Relaxed point defects in AlMg4Ag3In2S10 (C2)

Each is one defect in a periodic cell, named by the atoms that it adds and removes. Nearby atoms may have rearranged, and its site needn't be the most stable one. Unless it was free, the lattice is the bulk crystal's, which may come from another functional.

Mg in place of one S atom (Ag9Al3In6Mg13S29, charge +4), loosely relaxed in r2SCAN:
60
Lattice="6.2606 -8.6788 0.1191 6.2606 8.6788 0.1191 0.1724 0 12.7768" pbc="T T T"
Al 6.269 2.903 0.123
S 1.767 -1.244 0.538
S 8.039 -4.156 0.64
S 8.032 1.606 0.683
Mg 3.738 0.038 1.221
Mg 9.986 -2.92 1.378
Mg 9.998 2.874 1.357
S 5.736 -7.236 1.808
S 5.576 -1.563 1.837
S 5.627 4.246 1.883
Ag 7.65 -0.23 2.35
Ag 7.413 5.979 2.649
Ag 7.603 -5.575 2.687
S 3.053 1.322 3.189
S 9.251 4.194 3.297
S 9.52 -1.574 3.443
In 11.702 -0.478 3.406
In 5.003 2.637 3.705
In 4.821 -3.063 3.752
S 7.061 1.317 4.376
S 7.079 -3.837 4.515
S 6.984 7.248 4.811
Mg 6.972 -1.266 5.091
Mg 2.601 0.031 5.188
Mg 7.964 3.435 5.198
Mg 9.334 -3.075 5.415
S 4.539 -1.453 5.657
S 4.815 4.052 5.758
Ag 7.003 -5.297 6.524
Ag 6.379 1.058 6.636
Ag 6.607 5.658 6.803
S 8.41 -1.531 7.124
S 2.133 1.457 7.094
S 8.56 4.186 7.352
Mg 4.018 -2.801 7.71
Mg 3.984 2.879 7.809
Mg 10.096 -0.201 8.211
S 5.755 -4.278 8.432
S 5.805 7.285 8.495
S 5.719 1.527 8.819
In 1.423 0.02 8.993
In 7.63 -2.958 9.14
In 7.688 2.887 9.287
S 3.258 -1.501 9.611
S 3.328 4.366 9.617
S 9.569 1.402 9.862
Ag 5.184 -5.691 10.439
Ag 5.15 5.892 10.526
Ag 5.055 -0.133 10.662
S 7.124 -7.242 11.11
S 7.108 -1.539 11.168
S 7.087 4.318 11.246
Mg 2.726 2.994 11.538
Mg 2.703 -2.818 11.576
Mg 8.942 0.024 11.753
S 4.62 -4.143 12.368
S 4.635 1.688 12.373
S 10.919 -1.197 12.572
Al 0.231 0.077 12.676
Al 6.429 -2.914 12.859

Mg in place of one S atom (Ag9Al3In6Mg13S29, charge -2), loosely relaxed in r2SCAN:
60
Lattice="6.2606 -8.6788 0.1191 6.2606 8.6788 0.1191 0.1724 0 12.7768" pbc="T T T"
Al 6.343 -2.849 0.221
Al 6.243 2.953 0.162
S 1.855 -1.247 0.467
S 8.162 -4.112 0.7
S 8.038 1.766 0.843
Mg 3.827 0.004 1.244
Mg 10.118 2.956 1.442
Mg 10.05 -2.7 1.468
S 5.707 -7.262 1.614
S 5.611 4.324 1.883
S 5.588 -1.603 1.989
Ag 7.737 5.725 2.493
Ag 7.598 -5.811 2.565
Ag 7.578 -0.087 2.607
S 3.255 1.254 3.231
S 9.602 -1.38 3.438
S 9.526 4.171 3.474
In 4.997 2.845 3.846
In 5.201 -3.093 4.017
In 6.008 -7.871 4.304
S 7.221 7.226 4.428
S 7.117 -4.403 4.585
S 6.942 1.521 4.592
Mg 8.914 -2.962 5.176
Mg 2.786 -0.211 5.215
Mg 9.122 0.232 5.216
Mg 8.499 3.15 5.498
S 4.482 4.269 5.759
S 4.567 -1.668 5.909
Ag 10.779 2.037 6.342
Ag 6.203 6.143 6.394
Ag 6.407 -0.038 6.682
S 8.563 -1.382 6.994
S 2.189 1.286 7.012
S 8.053 4.53 7.423
Mg 3.846 2.894 7.731
S 5.55 -5.114 7.84
Mg 4.04 -3.233 7.777
Mg 10.083 0.157 8.124
S 5.684 1.511 8.542
S 5.699 7.414 8.51
In 7.043 -2.966 8.934
In 1.506 -0.083 8.903
In 7.578 2.869 9.188
S 9.331 -4.371 9.648
S 3.335 -1.646 9.594
S 9.413 1.459 10.039
Ag 5.153 -5.509 10.251
Ag 4.933 5.769 10.311
Ag 5.165 -0.104 10.462
S 7.175 -7.315 11.04
S 7.027 4.325 11.234
S 7.117 -1.371 11.493
Mg 2.702 3.021 11.508
Mg 2.731 -2.878 11.571
Mg 8.929 0.1 11.968
S 4.728 -4.129 12.351
S 10.956 -1.243 12.426
S 4.646 1.691 12.357
Al 0.246 0.041 12.644

Mg in place of one S atom (Ag9Al3In6Mg13S29, charge -4), loosely relaxed in r2SCAN:
60
Lattice="6.2606 -8.6788 0.1191 6.2606 8.6788 0.1191 0.1724 0 12.7768" pbc="T T T"
Al 12.48 0.039 0.32
S 8.157 1.741 0.539
S 1.726 -1.233 0.568
S 7.91 -3.778 0.705
Mg 3.388 0.515 1.352
Mg 10.109 -2.943 1.466
S 5.448 -0.993 1.479
Mg 10.023 3.046 1.463
S 5.874 4.416 1.668
S 5.47 -7.338 1.903
Ag 7.979 -6.153 2.082
Ag 7.716 0.038 2.46
Ag 7.821 5.772 2.72
S 3.405 -4.448 3.376
S 9.419 -1.645 3.418
In 4.011 2.658 3.629
Mg 5.168 -0.298 3.95
In 5.718 -3.17 4.014
In 11.252 -0.109 4.047
S 6.889 1.406 4.449
S 7.409 -5.091 4.484
S 7.02 7.408 4.552
Mg 2.533 0.26 5.135
Mg 8.696 2.787 5.193
Mg 8.854 -3.258 5.26
S 10.533 1.324 5.932
S 4.504 4.244 5.944
S 4.221 -1.294 6.038
Ag 6.345 5.845 6.438
Ag 6.456 -0.011 6.545
Ag 6.186 -5.73 6.552
S 8.296 -1.683 7.156
S 1.967 1.467 7.236
S 8.346 4.267 7.163
Mg 3.82 -2.846 7.769
Mg 10.094 -0.152 7.802
Mg 3.859 2.921 7.811
S 5.735 1.534 8.438
S 5.62 -4.274 8.508
S 5.681 7.219 8.49
In 7.654 2.853 9.038
In 7.634 -3.04 9.116
In 1.269 -0.009 9.066
S 3.167 -1.51 9.709
S 9.505 1.321 9.69
S 3.127 4.136 9.858
Ag 5.032 0.071 10.363
Ag 5.007 5.744 10.447
Ag 5.074 -5.772 10.49
S 7.057 -1.428 10.984
S 7.141 4.31 11.021
S 7.019 -7.269 11.276
Mg 2.625 -2.798 11.664
Mg 8.933 0.045 11.681
Mg 2.578 2.928 12.033
S 4.755 1.774 12.212
S 4.635 -4.019 12.37
S 10.867 -1.239 12.492
Al 6.337 -2.56 12.842
Al 6.504 3.019 12.81

Mg in place of one S atom (Ag9Al3In6Mg13S29, charge +3, atomic moments summing to 0.6 μB), loosely relaxed in r2SCAN:
60
Lattice="6.2606 -8.6788 0.1191 6.2606 8.6788 0.1191 0.1724 0 12.7768" pbc="T T T"
Al 6.239 2.935 0.127
S 1.781 -1.234 0.5
S 8.063 -4.102 0.653
S 8.022 1.656 0.658
Mg 3.717 0.046 1.23
Mg 10.037 2.879 1.333
Mg 9.944 -2.803 1.498
S 5.728 -7.182 1.774
S 5.549 -1.564 1.831
S 5.583 4.262 1.882
Ag 7.577 -0.149 2.315
Ag 7.558 -5.595 2.65
Ag 7.548 5.874 2.594
S 3.047 1.322 3.203
In 11.805 -0.723 3.251
S 9.331 4.14 3.312
S 9.344 -1.494 3.566
In 4.98 2.654 3.709
In 4.859 -3.079 3.769
S 7.066 1.418 4.375
S 7.054 -3.951 4.546
S 7.15 7.119 4.838
Mg 7.068 -1.23 5.004
Mg 2.645 -0.014 5.195
Mg 7.859 3.617 5.159
Mg 9.262 -3.109 5.413
S 4.639 -1.438 5.657
S 4.794 4.078 5.768
Ag 6.972 -5.365 6.569
Ag 6.412 1.047 6.626
Ag 6.632 5.681 6.826
S 2.166 1.432 7.099
S 8.382 -1.546 7.152
S 8.578 4.159 7.354
Mg 4.028 -2.813 7.673
Mg 3.993 2.885 7.81
Mg 10.088 -0.228 8.208
S 5.744 -4.291 8.454
S 5.798 7.278 8.532
S 5.732 1.532 8.807
In 1.43 0.011 8.994
In 7.618 -2.962 9.15
In 7.699 2.891 9.288
S 3.277 -1.51 9.58
S 3.31 4.35 9.627
S 9.566 1.386 9.858
Ag 5.197 -5.731 10.455
Ag 5.111 5.89 10.558
Ag 5.047 -0.115 10.653
S 7.137 -7.259 11.113
S 7.093 -1.528 11.169
S 7.076 4.33 11.236
Mg 2.699 -2.802 11.553
Mg 2.704 3.009 11.57
Mg 8.923 0.035 11.761
S 4.619 -4.122 12.334
S 4.621 1.694 12.372
S 10.885 -1.18 12.566
Al 6.464 -8.58 12.835
Al 6.425 -2.906 12.863

Mg in place of one S atom (Ag9Al3In6Mg13S29, charge -1, atomic moments summing to 0.5 μB), loosely relaxed in r2SCAN:
60
Lattice="6.2606 -8.6788 0.1191 6.2606 8.6788 0.1191 0.1724 0 12.7768" pbc="T T T"
Al 6.349 -2.855 0.195
Al 6.26 2.957 0.158
S 1.869 -1.241 0.472
S 8.153 -4.118 0.728
S 8.058 1.75 0.809
Mg 3.83 0.024 1.263
Mg 10.125 2.954 1.432
Mg 10.056 -2.731 1.459
S 5.756 -7.253 1.664
S 5.628 4.316 1.893
S 5.636 -1.563 1.957
Ag 7.727 5.728 2.465
Ag 7.598 -0.027 2.605
Ag 7.635 -5.773 2.66
S 3.29 -4.465 3.324
S 3.263 1.281 3.257
S 9.606 -1.396 3.467
In 5.028 2.849 3.867
In 5.202 -3.02 3.997
In 11.859 0.36 4.175
S 7.212 7.2 4.435
S 7.027 1.578 4.632
S 7.036 -4.41 4.666
Mg 8.875 -2.986 5.244
Mg 2.709 -0.117 5.234
Mg 9.039 0.235 5.239
Mg 8.618 3.226 5.488
S 4.461 4.261 5.774
S 4.513 -1.598 5.881
Ag 11.043 2.01 6.189
Ag 6.189 6.071 6.41
Ag 6.373 -0.049 6.689
S 8.583 -1.32 7.034
S 2.084 1.352 7.036
S 8.061 4.526 7.415
Mg 3.829 2.879 7.742
S 5.437 -5.104 7.841
Mg 4.009 -3.157 7.761
Mg 10.182 0.194 8.131
S 5.672 1.513 8.536
S 5.733 7.395 8.517
In 7.087 -3.061 8.918
In 1.522 -0.075 8.924
In 7.555 2.882 9.185
S 3.366 -1.611 9.605
S 9.349 -4.369 9.667
S 9.395 1.461 10.007
Ag 5.18 -5.598 10.273
Ag 4.948 5.783 10.34
Ag 5.2 -0.057 10.5
S 7.164 -7.303 11.061
S 7.033 4.335 11.229
S 7.13 -1.445 11.391
Mg 2.707 3.024 11.536
Mg 2.746 -2.874 11.565
Mg 8.907 0.073 11.913
S 4.737 -4.139 12.344
S 4.656 1.697 12.37
S 10.951 -1.225 12.454
Al 0.258 0.034 12.658

Mg in place of one Ag atom (Ag8Al3In6Mg13S30, charge +1), loosely relaxed in r2SCAN:
60
Lattice="6.2606 -8.6788 0.1191 6.2606 8.6788 0.1191 0.1724 0 12.7768" pbc="T T T"
Al 0.003 0.001 0
Al 6.264 2.896 0.118
S 1.799 -1.25 0.542
S 8.057 1.637 0.65
S 8.057 -4.152 0.692
Mg 3.769 0.035 1.304
Mg 10.03 -2.843 1.425
Mg 10.019 2.932 1.392
S 5.627 -7.304 1.842
S 5.625 4.259 1.844
S 5.627 -1.556 1.853
Ag 7.586 -5.781 2.628
Ag 7.575 0.006 2.571
Ag 7.577 5.793 2.594
S 3.2 1.359 3.259
S 9.453 -1.518 3.387
S 9.456 4.239 3.364
In 5.044 -2.952 3.895
In 5.092 2.828 3.888
In 11.357 -0.062 3.992
S 6.998 1.484 4.541
S 6.954 -4.329 4.635
S 6.987 7.284 4.561
Mg 2.552 -0.015 5.169
Mg 8.818 -2.894 5.303
Mg 8.781 2.895 5.298
S 4.393 -1.493 5.77
S 4.378 4.279 5.76
S 10.729 1.462 5.91
Mg 6.349 -5.773 6.505
Ag 6.346 0.017 6.509
Ag 6.339 5.765 6.509
S 1.968 1.46 7.098
S 8.305 -1.492 7.238
S 8.314 4.285 7.249
Mg 3.881 -2.897 7.706
Mg 3.916 2.891 7.712
Mg 10.143 -0.012 7.84
S 5.742 -4.333 8.38
S 5.7 1.485 8.475
S 5.704 7.284 8.456
In 1.34 -0.065 9.016
In 7.655 -2.953 9.112
In 7.607 2.834 9.121
S 3.244 -1.52 9.622
S 3.241 4.237 9.645
S 9.496 1.361 9.751
Ag 5.12 -5.793 10.393
Ag 5.12 0.004 10.442
Ag 5.114 5.793 10.425
S 7.075 -7.31 11.169
S 7.07 -1.558 11.155
S 7.071 4.259 11.169
Mg 2.668 -2.845 11.586
Mg 2.681 2.931 11.617
Mg 8.928 0.035 11.704
S 4.643 -4.151 12.317
S 4.643 1.637 12.36
S 10.898 -1.245 12.472
Al 6.436 -2.912 12.893

Al in place of one S atom (Ag9Al4In6Mg12S29, charge +1), loosely relaxed in r2SCAN:
60
Lattice="6.2606 -8.6788 0.1191 6.2606 8.6788 0.1191 0.1724 0 12.7768" pbc="T T T"
Al 6.305 -2.948 0.139
S 1.823 -1.327 0.457
S 8.069 -4.247 0.645
S 8.084 1.602 0.723
Mg 3.797 -0.077 1.243
Mg 10.03 -2.945 1.356
Mg 10.101 2.809 1.47
S 5.722 -7.397 1.726
S 5.658 -1.623 1.919
S 5.605 4.107 1.854
Ag 7.142 5.972 2.44
Ag 7.5 -5.756 2.648
Ag 7.614 -0.005 2.702
S 3.082 1.188 3.197
S 9.385 -1.734 3.311
In 4.959 2.556 3.838
S 9.753 3.843 3.772
In 5.269 -3.007 4.017
In 11.112 -0.027 3.997
S 7.13 1.7 4.571
S 6.877 7.082 4.597
S 7.043 -4.483 4.791
Mg 7.496 4.124 4.967
Mg 2.466 -0.169 5.155
Mg 8.927 -2.995 5.334
Al 10.436 2.24 5.382
S 4.594 4.194 5.697
S 4.47 -1.459 5.753
Ag 6.521 0.024 6.444
Ag 6.039 -5.999 6.814
Ag 6.437 5.888 6.837
S 1.994 1.371 7.032
S 8.538 -1.391 7.19
S 8.387 4.293 7.262
Mg 3.907 2.817 7.642
Mg 3.982 -2.866 7.71
Mg 10.275 0.34 7.839
S 5.719 1.438 8.426
S 5.642 7.441 8.549
S 5.816 -4.152 8.556
In 1.422 -0.052 8.979
In 7.773 -2.826 9.087
In 7.579 2.821 9.101
S 3.269 -1.544 9.627
S 3.284 4.218 9.559
S 9.488 1.446 9.848
Ag 5.15 -5.706 10.439
Ag 5.179 -0.041 10.413
Ag 5.112 5.755 10.392
S 7.105 -7.317 11.1
S 7.129 -1.546 11.217
S 7.061 4.222 11.168
Mg 2.708 -2.939 11.528
Mg 2.712 2.901 11.528
Mg 8.974 0.03 11.755
S 4.66 1.582 12.342
S 10.925 -1.305 12.446
S 4.631 -4.17 12.459
Al 0.212 -0.033 12.671
Al 6.47 2.817 12.869

Al in place of one S atom (Ag9Al4In6Mg12S29, charge +3), loosely relaxed in r2SCAN:
60
Lattice="6.2606 -8.6788 0.1191 6.2606 8.6788 0.1191 0.1724 0 12.7768" pbc="T T T"
Al 0.115 0.024 0.033
Al 6.375 -2.995 0.159
S 1.859 -1.349 0.472
S 8.137 1.651 0.622
S 8.157 -4.253 0.74
Mg 4.015 -0.363 0.762
Mg 10.092 -2.813 1.335
Mg 10.165 2.85 1.359
S 5.647 4.269 1.761
S 5.915 -7.235 1.888
S 5.734 -1.632 1.908
Ag 7.675 5.657 2.47
Ag 7.592 0.141 2.594
Ag 8.186 -5.948 2.747
S 9.452 -1.444 3.256
S 9.432 4.089 3.32
In 4.634 2.668 3.449
In 4.902 -3.039 3.837
In 11.335 -0.006 3.924
S 6.556 1.513 4.407
S 6.91 7.172 4.366
S 7.046 -4.224 4.58
Mg 8.505 2.764 5.179
Al 2.358 2.975 5.163
Mg 8.76 -2.57 5.28
Mg 2.307 -0.488 5.534
S 4.129 4.268 5.731
S 4.399 -1.606 5.756
S 10.501 1.407 5.76
Ag 6.288 0.082 6.445
Ag 6.514 5.733 6.382
Ag 5.98 -5.735 6.52
S 2.067 1.527 6.87
S 8.269 4.17 7.187
S 8.253 -1.352 7.28
Mg 3.894 -3.063 7.683
Mg 10.149 0.087 7.795
Mg 4.004 2.918 7.835
S 5.768 7.331 8.247
S 5.758 -4.307 8.528
S 5.688 1.402 8.521
In 7.649 -2.9 9.106
In 7.611 2.752 9.116
In 1.274 -0.24 9.258
S 3.295 -1.551 9.571
S 3.308 4.355 9.645
S 9.548 1.373 9.756
Ag 5.232 5.94 10.314
Ag 5.126 -5.807 10.472
Ag 5.165 -0.07 10.529
S 7.076 4.255 11.091
S 7.151 -7.287 11.176
S 7.14 -1.577 11.24
Mg 2.73 -2.971 11.507
Mg 2.779 2.971 11.559
Mg 8.992 0.037 11.696
S 4.715 -4.158 12.361
S 11.011 -1.183 12.44
S 4.698 1.651 12.382
Al 6.531 2.914 12.854

Al in place of one S atom (Ag9Al4In6Mg12S29, charge -1), loosely relaxed in r2SCAN:
60
Lattice="6.2606 -8.6788 0.1191 6.2606 8.6788 0.1191 0.1724 0 12.7768" pbc="T T T"
Al 6.294 -2.87 0.141
Al 6.194 2.987 0.165
S 1.797 -1.264 0.512
S 8.13 -4.082 0.687
S 7.991 1.75 0.787
Mg 3.77 0.014 1.247
Mg 10.081 2.943 1.44
Mg 10.004 -2.703 1.566
S 5.674 -7.272 1.704
S 5.607 -1.564 1.905
S 5.587 4.332 1.917
Ag 7.707 -5.939 2.436
Ag 7.753 5.651 2.624
Ag 7.506 0.056 2.662
S 3.297 1.244 3.27
S 9.594 4.103 3.55
S 9.502 -1.31 3.604
In 5.19 -3.044 3.946
In 5.104 2.795 3.909
S 7.218 -4.291 4.371
S 7.081 7.266 4.416
In 11.856 0.682 4.493
S 7.17 1.638 4.721
Mg 2.697 -0.241 5.169
Mg 8.933 -2.971 5.343
Al 8.96 0.131 5.372
Mg 9.163 2.948 5.782
S 4.466 4.238 5.802
S 4.538 -1.682 5.89
Ag 6.758 -6.102 6.039
Ag 6.189 6.096 6.416
Ag 6.343 -0.001 6.627
S 8.521 -1.344 7.113
S 2.274 1.236 7.074
S 7.968 4.463 7.344
S 4.809 -5.607 7.477
Mg 3.937 -3.277 7.742
Mg 3.896 2.916 7.777
Mg 10.28 0.632 7.912
S 5.593 7.555 8.42
S 5.653 1.482 8.567
In 6.99 -3.145 8.976
In 1.44 -0.131 8.956
In 7.496 2.923 9.209
S 3.292 -1.678 9.579
S 9.297 -4.347 9.662
S 9.3 1.434 9.997
Ag 5.105 -5.633 10.15
Ag 4.813 5.957 10.269
Ag 5.09 -0.086 10.499
S 7.099 -7.306 11.061
S 6.922 4.381 11.228
S 7.064 -1.491 11.286
Mg 2.666 3.021 11.529
Mg 2.662 -2.877 11.587
Mg 8.833 0.048 11.889
S 4.683 -4.162 12.294
S 4.604 1.698 12.36
S 10.872 -1.228 12.505
Al 6.448 -8.642 12.827

Al in place of one S atom (Ag9Al4In6Mg12S29, charge -3), loosely relaxed in r2SCAN:
60
Lattice="6.2606 -8.6788 0.1191 6.2606 8.6788 0.1191 0.1724 0 12.7768" pbc="T T T"
Al 6.227 2.948 0.126
Al 6.219 -2.875 0.24
S 1.776 -1.255 0.408
S 7.955 -4.25 0.665
S 8.01 1.724 0.806
Mg 10.004 -2.953 1.111
Mg 3.662 0.06 1.333
Mg 10.036 2.918 1.513
S 5.632 -7.345 1.659
S 5.601 4.379 1.674
S 5.587 -1.47 1.952
Ag 7.581 5.753 2.425
Ag 7.659 -0.029 2.693
Ag 7.402 -5.619 2.789
S 9.488 -1.744 3.054
S 2.763 1.227 3.18
S 3.299 -4.281 3.272
In 5.213 2.32 3.7
In 11.421 -0.165 3.878
In 5.181 -2.836 4.012
S 7.039 7.077 4.5
S 6.901 -4.287 4.831
S 7.84 1.406 4.837
Mg 8.99 -3.032 5.045
Mg 2.448 -0.054 5.173
Mg 8.752 3.47 5.449
Al 9.866 0.831 5.628
S 4.349 4.046 5.667
S 4.448 -1.376 5.87
Ag 6.018 5.745 6.373
S 9.113 -1.095 6.61
Ag 6.644 -0.239 6.702
Ag 4.931 -6.207 6.827
S 1.937 1.377 7.082
S 8.17 4.597 7.452
Mg 3.803 2.859 7.678
Mg 4.01 -2.887 7.795
Mg 10.399 0.107 8.272
S 5.639 -4.481 8.418
S 5.732 1.481 8.386
S 5.853 7.205 8.539
In 7.502 -2.609 8.825
In 1.503 -0.101 8.95
In 7.611 2.831 9.085
S 9.382 -4.478 9.695
S 3.391 -1.499 9.703
S 9.373 1.372 10.022
Ag 5.002 5.618 10.345
Ag 5.098 -5.738 10.478
Ag 5.269 0.101 10.458
S 7.08 -7.336 11.054
S 7.074 4.233 11.13
S 7.015 -1.483 11.434
Mg 2.676 -2.895 11.547
Mg 2.632 2.938 11.521
Mg 8.804 0.031 11.953
S 10.881 -1.237 12.282
S 4.594 -4.136 12.444
S 4.6 1.669 12.38
Al 12.673 -0.005 12.869

Al in place of one S atom (Ag9Al4In6Mg12S29, charge +2, atomic moments summing to 0.5 μB), loosely relaxed in r2SCAN:
60
Lattice="6.2606 -8.6788 0.1191 6.2606 8.6788 0.1191 0.1724 0 12.7768" pbc="T T T"
Al 0.098 -0.007 0.02
Al 6.366 -2.981 0.161
S 1.9 -1.274 0.524
S 8.148 1.653 0.624
S 8.093 -4.278 0.822
Mg 3.92 -0.02 1.074
Mg 10.049 -2.869 1.363
Mg 10.162 2.886 1.362
S 5.634 4.229 1.756
S 5.884 -7.282 1.893
S 5.673 -1.568 1.859
Ag 7.596 5.684 2.456
Ag 7.574 0.093 2.566
Ag 2.038 1.961 2.68
S 9.449 -1.476 3.28
S 9.422 4.145 3.305
In 4.709 2.428 3.354
In 4.903 -2.971 3.807
In 11.319 -0.041 3.946
S 6.686 1.489 4.448
S 6.931 7.19 4.409
S 6.964 -4.177 4.566
Al 8.357 -5.837 5.243
Mg 2.386 -0.142 5.198
Mg 8.57 2.816 5.184
Mg 8.766 -2.679 5.258
S 3.996 4.007 5.539
S 4.344 -1.472 5.672
S 10.522 1.396 5.789
Ag 5.955 -5.664 6.528
Ag 6.36 0.001 6.457
Ag 6.773 6.084 6.612
S 1.99 1.454 7.059
S 8.323 4.236 7.174
S 8.309 -1.44 7.265
Mg 3.878 -2.899 7.647
Mg 10.151 0.052 7.809
Mg 3.975 2.865 7.771
S 5.693 -4.229 8.523
S 5.756 1.454 8.455
S 5.7 7.327 8.462
In 7.655 -2.932 9.119
In 1.325 -0.067 9.123
In 7.646 2.827 9.103
S 3.268 -1.494 9.571
S 3.275 4.269 9.625
S 9.536 1.379 9.744
Ag 5.144 -5.819 10.438
Ag 5.237 -0.094 10.402
Ag 5.152 5.795 10.427
S 7.146 4.293 11.11
S 7.143 -7.281 11.211
S 7.175 -1.59 11.228
Mg 2.778 -2.866 11.536
Mg 2.754 2.986 11.625
Mg 9.005 0.039 11.693
S 4.75 1.648 12.243
S 4.718 -4.157 12.339
S 10.985 -1.22 12.475
Al 6.538 2.918 12.825

Al in place of one Ag atom (Ag8Al4In6Mg12S30, charge +2), loosely relaxed in r2SCAN:
60
Lattice="6.2606 -8.6788 0.1191 6.2606 8.6788 0.1191 0.1724 0 12.7768" pbc="T T T"
Al 0.004 -0.004 -0.001
S 1.806 -1.247 0.533
S 8.051 1.626 0.642
S 8.061 -4.154 0.732
Mg 3.786 0.018 1.31
Mg 10.012 2.925 1.356
Mg 10.038 -2.828 1.452
S 5.633 -7.294 1.842
S 5.637 4.263 1.847
S 5.646 -1.594 1.879
Ag 7.599 -5.795 2.643
Ag 7.576 0.006 2.559
Ag 7.583 5.8 2.588
S 3.233 1.366 3.257
S 9.459 4.221 3.349
S 9.46 -1.494 3.433
In 5.006 -2.963 3.91
In 5.14 2.82 3.88
In 11.404 -0.058 3.974
S 7.048 1.475 4.55
S 7.005 7.28 4.574
S 6.931 -4.427 4.747
Mg 2.557 0.006 5.142
Mg 8.849 -2.909 5.329
Mg 8.793 2.924 5.307
S 4.401 4.269 5.749
S 4.396 -1.484 5.779
S 10.872 1.576 5.966
Al 6.348 -5.737 6.507
Ag 6.345 0.036 6.509
Ag 6.34 5.758 6.51
S 1.825 1.574 7.041
S 8.303 -1.482 7.23
S 8.293 4.273 7.259
Mg 3.849 -2.911 7.681
Mg 3.903 2.921 7.702
Mg 10.14 0.009 7.866
S 5.765 -4.427 8.268
S 5.687 7.281 8.445
S 5.648 1.475 8.466
In 1.294 -0.06 9.036
In 7.692 -2.964 9.097
In 7.556 2.824 9.128
S 3.238 -1.495 9.577
S 3.237 4.22 9.659
S 9.463 1.368 9.752
Ag 5.103 -5.807 10.376
Ag 5.106 5.798 10.432
Ag 5.119 0.002 10.457
S 7.052 -1.596 11.13
S 7.068 -7.296 11.17
S 7.06 4.264 11.164
Mg 2.66 -2.829 11.558
Mg 8.911 0.019 11.698
Mg 2.69 2.924 11.654
S 4.639 -4.154 12.276
S 4.65 1.626 12.369
S 10.892 -1.242 12.48
Al 6.436 -2.938 12.894
Al 6.437 2.897 12.894

Al in place of one Ag atom (Ag8Al4In6Mg12S30, charge +1, atomic moments summing to 0.6 μB), loosely relaxed in r2SCAN:
60
Lattice="6.2606 -8.6788 0.1191 6.2606 8.6788 0.1191 0.1724 0 12.7768" pbc="T T T"
Al 12.511 0.006 0.255
S 1.787 -1.25 0.547
S 8.05 1.641 0.637
S 8.051 -4.14 0.726
Mg 3.769 0.046 1.256
Mg 10.006 2.939 1.394
Mg 10.025 -2.829 1.459
S 5.64 -1.499 1.748
S 5.629 4.266 1.845
S 5.62 -7.293 1.861
Ag 7.581 0 2.549
Ag 7.595 -5.794 2.643
Ag 7.59 5.797 2.605
S 3.244 1.362 3.233
S 9.45 -1.505 3.44
S 9.464 4.245 3.367
In 5.071 -2.887 3.88
In 5.147 2.813 3.881
In 11.387 -0.054 3.997
S 7.056 1.468 4.552
S 6.996 7.287 4.58
S 6.943 -4.451 4.755
Mg 2.545 0.027 5.141
Mg 8.838 -2.941 5.323
Mg 8.799 2.932 5.302
S 4.427 4.273 5.749
S 4.339 -1.467 5.823
S 10.86 1.574 5.989
Al 6.386 -5.756 6.487
Ag 6.317 0.02 6.496
Ag 6.341 5.79 6.538
S 1.836 1.573 7.024
S 8.305 -1.478 7.204
S 8.286 4.27 7.262
Mg 3.853 -2.926 7.701
Mg 3.89 2.909 7.689
Mg 10.148 -0.003 7.875
S 5.768 -4.449 8.251
S 5.647 1.476 8.464
S 5.685 7.279 8.481
In 1.373 -0.088 9.035
In 7.687 -2.969 9.064
In 7.552 2.822 9.128
S 3.289 -1.591 9.649
S 3.231 4.212 9.649
S 9.458 1.365 9.756
Ag 5.12 -5.819 10.363
Ag 5.096 5.793 10.445
Ag 5.121 -0.013 10.45
S 7.072 -1.596 11.097
S 7.057 -7.305 11.205
S 7.056 4.265 11.169
Mg 2.67 -2.867 11.61
Mg 2.653 2.934 11.645
Mg 8.906 0.019 11.703
S 4.655 -4.181 12.292
S 4.638 1.657 12.33
S 10.88 -1.242 12.495
Al 6.433 -2.913 12.863
Al 6.427 2.902 12.892

In in place of one S atom (Ag9Al3In7Mg12S29, charge +1), loosely relaxed in r2SCAN:
60
Lattice="6.2606 -8.6788 0.1191 6.2606 8.6788 0.1191 0.1724 0 12.7768" pbc="T T T"
Al 6.313 -2.926 0.12
Al 6.251 8.631 0.16
S 1.833 -1.315 0.469
S 8.085 -4.206 0.646
S 8.108 1.606 0.654
Mg 3.795 -0.048 1.233
Mg 10.03 -2.89 1.41
Mg 10.118 2.812 1.471
S 5.723 -1.509 1.835
S 5.608 4.144 1.825
S 5.596 -7.506 1.926
Ag 7.555 5.696 2.366
Ag 7.472 -5.904 2.453
Ag 7.721 0.09 2.728
S 3.089 1.191 3.211
S 3.339 -4.526 3.38
S 9.42 -1.658 3.355
In 4.952 2.619 3.799
In 5.188 -2.906 3.861
S 6.998 -4.427 4.496
In 11.238 -0.212 4.478
S 7.132 1.82 4.538
S 7.097 6.84 4.56
Mg 7.52 4.256 4.934
Mg 2.52 -0.239 5.143
Mg 8.827 -3.013 5.241
S 4.543 -1.459 5.749
S 4.455 4.189 5.702
In 10.364 2.647 5.838
Ag 6.488 0.159 6.357
Ag 6.707 -5.53 6.716
Ag 6.131 5.933 6.736
S 2.023 1.267 7.061
S 8.315 -1.54 7.165
S 8.304 4.403 7.28
Mg 3.895 2.785 7.649
Mg 3.949 -2.809 7.71
Mg 10.13 -0.119 7.843
S 5.735 1.448 8.423
S 5.694 -4.233 8.58
S 5.645 7.311 8.669
In 7.665 -2.928 9.13
In 1.371 -0.058 9.061
In 7.606 2.825 9.072
S 3.267 -1.517 9.647
S 3.226 4.172 9.564
S 9.512 1.361 9.677
Ag 5.184 -0.025 10.406
Ag 5.114 -5.828 10.485
Ag 5.06 5.612 10.527
S 7.077 -7.339 11.209
S 7.13 -1.544 11.179
S 7.11 4.199 11.154
Mg 2.727 -2.925 11.55
Mg 2.697 2.895 11.572
Mg 8.997 0.036 11.688
S 4.664 1.595 12.326
S 4.668 -4.179 12.421
S 10.911 -1.311 12.451
Al 6.476 2.822 12.866
